Relaxed structures from a DFT study of F at the asymmetric 52.2° grain boundary (3 -4 0)/(2 -11 10) (Σ75) in CsCl-type NiAl

They can include metastable forms and reference structures, such as a clean host or a free molecule. Learned potentials proposed many of the starting structures, and made any amorphous part.

A form of the boundary (Al155F8Ni155), relaxed in r2SCAN:
318
Lattice="8.5913 0 0.008 -2.8638 14.3188 0.0046 0.3426 -6.2979 30.9076" pbc="T T T"
Al 0 0 0
Al 0.01 14.314 0.016
Ni -1.441 12.313 0.189
Ni 1.441 12.292 0.176
Ni 4.289 12.312 0.171
Al -0.009 10.321 0.449
Al 2.884 10.314 0.451
Al 5.708 10.324 0.451
Ni -1.452 8.29 0.775
Ni 1.437 8.29 0.792
Ni 4.309 8.272 0.773
Al -0.003 6.291 1.187
Al 2.861 6.287 1.185
Al 5.746 6.281 1.153
Ni 4.258 4.301 1.498
Ni 7.211 4.287 1.505
Ni 1.426 4.292 1.591
Al -0.004 2.288 1.885
Al 2.869 2.298 1.885
Al 5.723 2.287 1.852
Ni 1.448 0.319 2.117
Ni 4.291 0.319 2.137
Ni 7.14 0.319 2.108
Al -0.006 12.618 2.236
Al 2.85 12.63 2.222
Al 5.735 12.648 2.236
Ni -1.443 10.612 2.419
Ni 1.422 10.592 2.42
Ni 4.302 10.625 2.429
Al -0.026 8.606 2.702
Al 2.897 8.595 2.695
Al 5.714 8.597 2.703
Ni 1.407 6.61 3.145
Ni 4.372 6.554 3.12
Ni 7.155 6.554 3.185
Al 5.745 4.548 3.367
Al 0.02 4.566 3.583
Al 2.831 4.568 3.568
Ni 1.446 2.57 4
Ni 4.318 2.615 3.998
Ni 7.095 2.598 4.005
Al -0.012 0.591 4.162
Al 2.903 0.61 4.22
Al 5.696 0.612 4.23
Ni 1.394 12.874 4.276
Ni 4.263 12.931 4.251
Ni -1.368 12.954 4.339
Al 2.847 10.9 4.403
Al 5.747 10.962 4.412
Ni 1.48 8.876 4.539
Al -0.025 10.851 4.458
Ni -1.509 8.929 4.571
Ni 4.299 8.931 4.628
Al 2.95 6.839 4.961
Al -0.026 7 5.075
Al 5.759 6.966 5.176
Ni 6.938 4.839 5.33
Ni 4.498 4.852 5.296
Al -0.063 2.765 5.928
Al 2.881 2.95 6.02
Ni 1.458 0.923 6.222
Al 5.707 -1.252 6.262
Al 8.56 -1.171 6.266
Ni 7.131 0.793 6.333
Al 5.705 2.881 6.319
Ni 4.264 11.142 6.33
Ni 1.4 11.014 6.366
Al 2.915 -1.129 6.466
F 0.537 6.014 6.494
Ni -0.062 8.995 6.462
Al 2.734 8.999 6.505
Al 5.741 9.254 6.536
Ni -1.394 11.235 6.453
Ni 4.299 0.919 6.552
F 2.806 6.977 6.711
F 2.584 4.285 7.247
F -0.092 3.839 7.358
Al 5.499 5.582 7.449
Al 0.302 7.09 7.929
Ni 6.546 7.697 8.012
Ni 4.138 8.557 8.31
Ni 7.237 -1.153 8.39
Ni 1.465 9.26 8.398
Al -0.85 9.882 8.404
Ni 5.448 10.668 8.44
Al 2.977 11.114 8.36
Al 0.14 0.849 8.473
Ni 0.583 11.866 8.539
Al 4.884 -0.43 8.638
Al -1.727 12.54 8.59
Ni 2.545 0.224 8.679
Ni 6.369 1.597 8.716
Al 4.034 2.158 8.835
Al -0.691 3.569 9.088
Al 3.015 4.799 9.11
Ni 1.669 2.662 9.273
Ni 5.465 4.106 9.304
Ni 4.652 6.601 9.612
Al 7.013 6.08 9.675
Ni 0.776 5.552 9.784
Al 2.291 7.493 9.765
Ni -0.255 8.163 10.075
Al 5.857 8.853 10.056
Ni 3.424 9.684 10.273
Al 1.053 10.317 10.417
Ni 5.378 -2.004 10.479
Ni -1.359 10.957 10.464
Al 4.876 11.671 10.47
Al 2.985 -1.356 10.636
Ni 0.605 -0.643 10.636
Al 6.844 -0.036 10.634
Ni 4.481 0.61 10.804
Ni -0.272 1.889 10.893
Al 2.118 1.212 11.004
Al 5.963 2.54 11.053
Ni 3.584 3.225 11.096
Al 1.213 3.835 11.351
Ni -1.157 4.499 11.435
Al 5.027 5.185 11.493
Ni 2.67 5.867 11.589
Al 0.244 6.551 11.832
Ni 6.44 7.222 11.801
Al 4.043 7.885 11.857
Ni 1.645 8.545 12.007
Al -0.792 9.273 12.181
Ni 5.38 9.956 12.211
Al 2.986 10.674 12.363
Ni 0.553 11.356 12.506
Al 1.061 -2.304 12.556
Ni 7.274 -1.62 12.602
Al 4.908 -0.993 12.692
Ni 2.535 -0.338 12.867
Al 0.161 0.333 12.871
Ni 6.382 0.972 12.903
Al 4.015 1.643 13.043
Ni 1.652 2.28 13.223
Al -0.737 2.922 13.236
Ni 5.487 3.602 13.283
Al 3.094 4.273 13.411
Ni 0.702 4.902 13.585
Al 6.906 5.605 13.626
Ni 4.521 6.282 13.651
Al 2.133 6.933 13.809
Ni -0.264 7.622 13.951
Al 5.929 8.296 13.992
Ni 3.541 8.962 14.051
Al 1.139 9.639 14.201
Ni -1.267 10.324 14.348
Al 4.935 11.003 14.39
Ni 5.39 -2.634 14.516
Al 3.012 -1.966 14.667
Ni 0.615 -1.304 14.738
Al 6.833 -0.626 14.787
Ni 4.445 0.034 14.915
Al 2.071 0.695 15.045
Ni -0.307 1.359 15.106
Al 5.904 2.026 15.144
Ni 3.529 2.697 15.268
Al 1.137 3.344 15.412
Ni -1.246 4.018 15.455
Al 4.933 4.677 15.509
Ni 2.541 5.324 15.652
Al 0.166 5.995 15.776
Ni 6.378 6.662 15.814
Al 3.999 7.326 15.876
Ni 1.625 7.987 16.005
Al -0.763 8.647 16.133
Ni 5.455 9.325 16.182
Al 3.058 9.987 16.253
Ni 0.68 10.654 16.404
Al 1.135 -2.982 16.53
Ni 7.337 -2.303 16.573
Al 4.931 -1.618 16.72
Ni 2.529 -0.942 16.87
Al 0.141 -0.275 16.928
Ni 6.334 0.399 16.969
Al 3.937 1.088 17.111
Ni 1.549 1.739 17.269
Al -0.836 2.416 17.294
Ni 5.369 3.119 17.336
Al 2.977 3.748 17.509
Ni 0.583 4.419 17.637
Al 6.807 5.099 17.684
Ni 4.418 5.741 17.697
Al 2.055 6.377 17.877
Ni -0.312 7.049 18.017
Al 5.909 7.688 18.049
Ni 3.535 8.359 18.054
Al 1.162 9.014 18.228
Ni -1.203 9.641 18.318
Ni 5.517 -3.335 18.414
Al 5.009 10.325 18.364
Al 3.084 -2.653 18.557
Ni 0.69 -1.935 18.709
Al 6.862 -1.252 18.739
Ni 4.425 -0.524 18.914
Al 2.027 0.136 19.064
Ni -0.369 0.799 19.119
Al 5.826 1.47 19.088
Ni 3.4 2.154 19.332
Al 1.043 2.836 19.428
Ni 7.227 3.522 19.486
Al 4.857 4.186 19.569
Ni 2.486 4.795 19.825
Al 0.107 5.481 19.867
Al 3.952 6.809 19.917
Ni 6.342 6.132 20.027
Ni 1.589 7.411 20.116
Al -0.774 8.057 20.286
Ni 5.466 8.664 20.284
Al 3.085 9.377 20.284
Al 1.194 -3.65 20.45
Ni 0.692 10.025 20.441
Ni 7.429 -2.936 20.456
Al 5.018 -2.296 20.503
Ni 2.646 -1.663 20.647
Ni 6.325 -0.142 20.846
Al 0.213 -0.832 20.864
Ni 5.294 2.469 21.137
Al 3.779 0.528 21.156
Al -0.943 1.94 21.245
Ni 1.418 1.42 21.308
Ni 0.605 3.915 21.616
Ni 4.401 5.359 21.648
Al 3.055 3.222 21.81
Al 6.762 4.452 21.832
Al 2.036 5.863 22.085
Ni -0.299 6.424 22.204
Ni 3.525 7.797 22.242
Al 7.797 -4.519 22.33
Al 1.186 8.451 22.282
Ni 5.487 -3.845 22.381
Al 5.93 7.172 22.447
Ni 0.622 -2.647 22.48
Al 6.92 -1.861 22.516
Ni 4.606 -1.239 22.522
Ni -1.167 9.174 22.53
Al 3.093 -3.093 22.561
Ni 1.932 -0.536 22.61
Ni -0.476 0.324 22.908
Al 5.768 0.931 22.991
Al 0.571 2.439 23.472
F 6.162 4.182 23.562
F 3.486 3.736 23.673
F 3.264 1.044 24.21
Al 0.329 -1.233 24.384
Al 3.336 -0.978 24.416
F 5.533 2.007 24.427
Ni 1.771 7.102 24.368
Ni 7.464 -3.214 24.467
Ni 6.132 -0.974 24.458
Al 3.156 9.15 24.455
Ni 1.806 -3.121 24.59
Ni 4.67 -2.993 24.555
Al 0.365 5.14 24.602
Ni -1.061 7.228 24.587
Ni 4.612 7.098 24.698
Al -2.49 9.191 24.654
Al 0.363 9.273 24.658
Al 3.19 5.071 24.9
Al 6.133 5.256 24.993
Ni -0.868 3.182 25.59
Ni 1.572 3.169 25.625
Al 0.311 1.054 25.744
Al 6.096 1.02 25.845
Al 3.12 1.182 25.959
Ni 1.771 -0.91 26.292
Ni 7.579 -0.909 26.349
Ni 4.59 -0.855 26.381
Al 0.323 -2.941 26.509
Al 3.223 -2.88 26.517
Al 6.095 -2.831 26.463
Ni 4.676 -4.853 26.644
Ni 7.438 -4.933 26.581
Ni 1.807 -4.91 26.669
Al 0.375 7.409 26.69
Al 3.167 7.411 26.701
Al 6.082 7.43 26.758
Ni -1.025 5.423 26.915
Ni 1.752 5.406 26.923
Ni 4.624 5.451 26.92
Al 6.05 3.454 27.337
Al 3.239 3.452 27.352
Al 0.325 3.473 27.553
Ni -1.085 1.467 27.735
Ni 4.663 1.411 27.775
Ni 1.698 1.467 27.8
Al 0.356 -0.576 28.217
Al 3.173 -0.575 28.226
Al 6.096 -0.585 28.218
Ni 1.768 -2.604 28.492
Ni 4.648 -2.571 28.5
Ni 7.513 -2.591 28.501
Al 0.335 -4.627 28.684
Al 3.22 -4.609 28.699
Al 6.076 -4.597 28.684
Ni -1.069 7.702 28.812
Ni 1.779 7.701 28.783
Ni 4.622 7.702 28.804
Al 3.201 5.723 29.035
Al 6.074 5.733 29.035
Al 0.347 5.734 29.068
Ni 4.645 3.729 29.329
Ni -1.14 3.734 29.415
Ni 1.812 3.72 29.422
Al 3.209 1.734 29.735
Al 6.073 1.73 29.733
Al 0.324 1.74 29.768
Ni 1.761 -0.251 30.148
Ni 4.633 -0.269 30.128
Ni 7.522 -0.269 30.145
Al 0.362 -2.303 30.469
Al 3.186 -2.293 30.469
Al 6.079 -2.3 30.471
Ni 1.781 -4.291 30.75
Ni 4.629 -4.271 30.744
Ni 7.511 -4.292 30.731
Al 6.06 -6.293 30.904

The guest in the perfect crystal (Al72FNi72), relaxed in r2SCAN:
145
Lattice="12.8071 0 0 6.4036 11.455 0 2.5614 -5.7275 11.5264" pbc="T T T"
Ni 6.382 0.006 0.004
Ni 12.789 0.026 0.019
Al 1.914 1.45 0.644
Al 8.25 1.501 0.612
Al 8.311 4.311 0.631
Al 14.717 4.303 0.629
Al 14.685 7.12 0.612
Al 8.316 7.161 0.644
Al 8.36 10.028 0.629
Al 14.728 10.025 0.629
Ni 10.122 0.248 1.043
Ni 16.585 8.413 1.167
Ni 3.836 0.024 1.292
Ni 3.836 2.894 1.278
Ni 10.231 2.892 1.258
Ni 3.829 5.702 1.266
Ni 10.236 5.712 1.271
Ni 10.239 8.583 1.293
Al 18.804 9.915 1.811
Al 5.756 1.454 1.924
Al 12.174 1.492 1.918
Al 5.758 4.31 1.922
Al 12.163 4.303 1.918
Al 5.754 7.145 1.928
Al 12.146 7.139 1.913
Al 12.162 10.034 1.921
Ni 14.047 8.549 2.51
F 10.886 -0.997 2.566
Ni 7.698 0.021 2.561
Ni 14.075 0.024 2.568
Ni 7.667 2.901 2.569
Ni 14.105 2.903 2.559
Ni 7.689 5.727 2.563
Ni 14.084 5.725 2.564
Ni 7.724 8.552 2.614
Al 3.207 -1.42 3.207
Al 3.21 1.456 3.207
Al 9.599 1.49 3.206
Al 9.61 4.302 3.204
Al 16.014 4.31 3.21
Al 9.627 7.14 3.211
Al 16.018 7.143 3.202
Al 9.371 -1.547 3.315
Ni 5.129 0.023 3.838
Ni 11.533 8.583 3.832
Ni 5.13 2.894 3.852
Ni 11.543 2.893 3.866
Ni 5.135 5.702 3.865
Ni 11.538 5.712 3.853
Ni 17.994 8.413 3.963
Ni 11.655 0.25 4.08
Al 7.009 -1.432 4.499
Al 13.449 -1.425 4.497
Al 7.051 1.448 4.484
Al 13.525 1.505 4.516
Al 7.055 4.302 4.497
Al 13.463 4.312 4.498
Al 7.087 7.122 4.513
Al 13.458 7.16 4.484
Ni 2.584 0.011 5.126
Ni 8.982 0.02 5.105
Ni 8.962 2.895 5.139
Ni 15.401 2.901 5.141
Ni 8.99 5.718 5.139
Ni 15.377 5.729 5.139
Ni 8.984 8.593 5.125
Ni 15.396 8.549 5.184
Al 4.494 -1.428 5.758
Al 10.908 -1.428 5.76
Al 4.496 1.446 5.767
Al 10.876 1.501 5.836
Al 10.9 4.309 5.783
Al 17.304 4.301 5.792
Al 17.297 7.123 5.817
Al 10.901 7.163 5.765
Ni 6.417 -2.874 6.406
Ni 12.822 -2.876 6.412
Ni 6.415 0.012 6.399
Ni 12.823 0.032 6.424
Ni 6.418 2.876 6.42
Ni 12.828 2.905 6.44
Ni 6.421 5.716 6.431
Ni 12.816 5.734 6.418
Al 8.33 -1.426 7.033
Al 14.736 -1.416 7.027
Al 8.329 1.441 7.043
Al 8.339 7.16 7.045
Al 14.745 1.453 7.051
Al 8.335 4.303 7.059
Al 14.743 4.31 7.069
Al 14.731 7.15 7.072
Ni 3.84 -2.86 7.672
Ni 10.248 -2.851 7.695
Ni 3.849 0.008 7.675
Ni 10.244 0.002 7.685
Ni 10.244 2.895 7.716
Ni 16.662 2.869 7.706
Ni 10.252 5.737 7.694
Ni 16.66 5.724 7.73
Al 5.76 -1.433 8.307
Al 12.166 -1.415 8.308
Al 5.765 1.432 8.316
Al 12.167 1.45 8.335
Al 12.168 4.313 8.35
Al 18.575 4.296 8.344
Al 12.165 7.167 8.331
Al 18.571 7.17 8.326
Ni 14.087 -2.839 8.921
Ni 7.68 -0.008 8.94
Ni 14.077 0.012 8.943
Ni 7.675 -2.854 8.964
Ni 7.686 2.869 8.962
Ni 14.087 2.875 8.978
Ni 7.684 5.732 8.959
Ni 14.085 5.736 8.987
Al 3.199 -4.281 9.602
Al 9.59 -4.279 9.611
Al 9.591 -1.419 9.597
Al 16 -1.425 9.582
Al 9.603 1.424 9.59
Al 15.996 1.43 9.599
Al 9.598 4.315 9.624
Al 16.004 4.298 9.624
Ni 5.112 -2.85 10.237
Ni 11.505 -2.824 10.213
Ni 5.107 -0.013 10.22
Ni 11.517 0.007 10.238
Ni 17.921 2.843 10.237
Ni 17.913 5.751 10.23
Ni 11.511 2.862 10.251
Ni 11.517 5.749 10.256
Al 13.459 -4.226 10.813
Al 7.037 1.395 10.841
Al 7.031 -4.282 10.891
Al 7.029 -1.425 10.869
Al 13.437 -1.419 10.863
Al 13.434 1.435 10.884
Al 13.436 4.3 10.898
Al 19.831 4.299 10.891
Ni 8.93 -2.829 11.518
Ni 15.375 -2.831 11.511
Ni 8.956 0.002 11.52
Ni 15.345 -0.01 11.508
Ni 8.941 2.825 11.476
Ni 15.35 2.863 11.522

The guest in the perfect crystal (Al72FNi72), relaxed in r2SCAN:
145
Lattice="12.8071 0 0 6.4036 11.455 0 2.5614 -5.7275 11.5264" pbc="T T T"
Ni 6.397 0.016 0.012
Ni 12.8 8.575 0.013
Al 8.558 9.906 0.532
Al 8.317 1.445 0.644
Al 1.929 1.485 0.638
Al 8.32 4.301 0.642
Al 14.725 4.294 0.638
Al 8.315 7.136 0.648
Al 14.707 7.131 0.633
Al 14.724 10.025 0.641
Ni 16.608 8.54 1.23
Ni 3.829 0.016 1.288
Ni 10.26 0.013 1.281
Ni 3.86 2.895 1.279
Ni 10.229 2.892 1.289
Ni 3.838 5.717 1.285
Ni 10.251 5.719 1.283
Ni 10.286 8.543 1.334
F 7.045 10.452 1.287
Al 5.772 1.447 1.927
Al 12.161 1.482 1.926
Al 5.769 4.302 1.93
Al 12.172 4.294 1.924
Al 5.772 7.135 1.922
Al 12.189 7.131 1.931
Al 12.172 10.027 1.927
Al 18.336 9.9 2.035
Ni 7.691 0.015 2.558
Ni 7.691 2.886 2.572
Ni 14.105 2.885 2.586
Ni 7.696 5.693 2.586
Ni 14.099 5.704 2.573
Ni 14.095 8.575 2.552
Ni 7.748 8.405 2.682
Ni 14.217 0.242 2.8
Al 3.204 -1.434 3.218
Al 9.571 -1.441 3.219
Al 9.612 1.439 3.204
Al 3.279 1.496 3.237
Al 9.616 4.293 3.217
Al 16.024 4.304 3.218
Al 9.649 7.113 3.233
Al 16.019 7.152 3.204
Ni 5.146 0.002 3.846
Ni 11.544 0.012 3.825
Ni 11.546 8.585 3.846
Ni 5.156 2.893 3.861
Ni 11.524 2.887 3.859
Ni 5.132 5.72 3.859
Ni 11.552 5.709 3.86
Ni 17.958 8.541 3.904
Al 7.056 -1.437 4.478
Al 13.47 -1.436 4.48
Al 7.057 1.438 4.487
Al 7.058 4.292 4.512
Al 13.461 4.301 4.504
Al 7.051 7.114 4.537
Al 13.463 7.154 4.485
Al 13.437 1.493 4.557
Ni 8.977 0.004 5.119
Ni 15.385 0.024 5.144
Ni 8.98 2.868 5.14
Ni 15.378 5.726 5.138
Ni 8.98 8.571 5.132
Ni 15.382 8.572 5.126
Ni 15.389 2.897 5.16
Ni 8.982 5.708 5.151
Al 4.491 -1.425 5.747
Al 10.891 -1.435 5.753
Al 4.499 1.444 5.771
Al 10.891 1.433 5.764
Al 10.896 4.295 5.78
Al 17.304 4.302 5.789
Al 17.292 7.141 5.792
Al 10.901 7.152 5.765
Ni 6.401 -2.869 6.392
Ni 12.809 -2.86 6.415
Ni 6.41 -0.001 6.396
Ni 12.806 -0.007 6.405
Ni 6.417 2.86 6.426
Ni 12.805 2.886 6.436
Ni 12.814 5.729 6.415
Ni 19.221 5.716 6.45
Al 8.321 -1.441 7.027
Al 14.727 -1.424 7.028
Al 8.327 1.424 7.036
Al 8.325 7.162 7.046
Al 14.728 1.442 7.055
Al 8.329 4.288 7.064
Al 14.73 4.305 7.07
Al 14.727 7.159 7.051
Ni 3.841 -2.847 7.642
Ni 10.237 -2.863 7.684
Ni 10.241 -0.016 7.66
Ni 16.638 0.004 7.663
Ni 10.247 2.861 7.682
Ni 16.649 2.866 7.698
Ni 10.246 5.724 7.68
Ni 16.647 5.727 7.707
Al 5.754 -1.433 8.302
Al 12.153 -1.427 8.317
Al 5.75 1.422 8.319
Al 12.164 1.416 8.31
Al 12.159 4.307 8.344
Al 18.566 4.289 8.344
Al 12.164 7.166 8.322
Al 18.555 7.168 8.331
Ni 14.067 -2.832 8.933
Ni 7.669 -0.021 8.941
Ni 7.673 -2.859 8.958
Ni 14.078 -0.002 8.958
Ni 7.675 2.835 8.957
Ni 14.072 2.853 8.971
Ni 14.078 5.74 8.976
Ni 20.474 5.743 8.95
Al 3.214 -4.234 9.533
Al 9.592 -4.29 9.611
Al 9.59 -1.434 9.589
Al 15.999 -1.427 9.583
Al 9.599 1.386 9.561
Al 15.995 1.427 9.604
Al 9.585 4.291 9.611
Al 15.997 4.292 9.618
Ni 5.13 -2.839 10.231
Ni 11.492 -2.838 10.238
Ni 11.518 -0.007 10.24
Ni 17.907 -0.018 10.227
Ni 11.502 2.816 10.196
Ni 17.911 2.854 10.242
Ni 11.508 5.745 10.266
Ni 17.908 5.725 10.25
Al 7.037 -4.286 10.891
Al 13.373 -4.235 10.859
Al 7.033 -1.433 10.876
Al 13.434 -1.425 10.878
Al 7.002 1.384 10.858
Al 13.439 1.425 10.89
Al 13.482 4.292 10.876
Al 19.851 4.289 10.875
Ni 15.244 -5.489 11.29
Ni 8.901 2.678 11.414
Ni 8.959 -2.842 11.525
Ni 15.354 -2.843 11.505
Ni 8.952 -0.035 11.513
Ni 15.359 -0.024 11.517
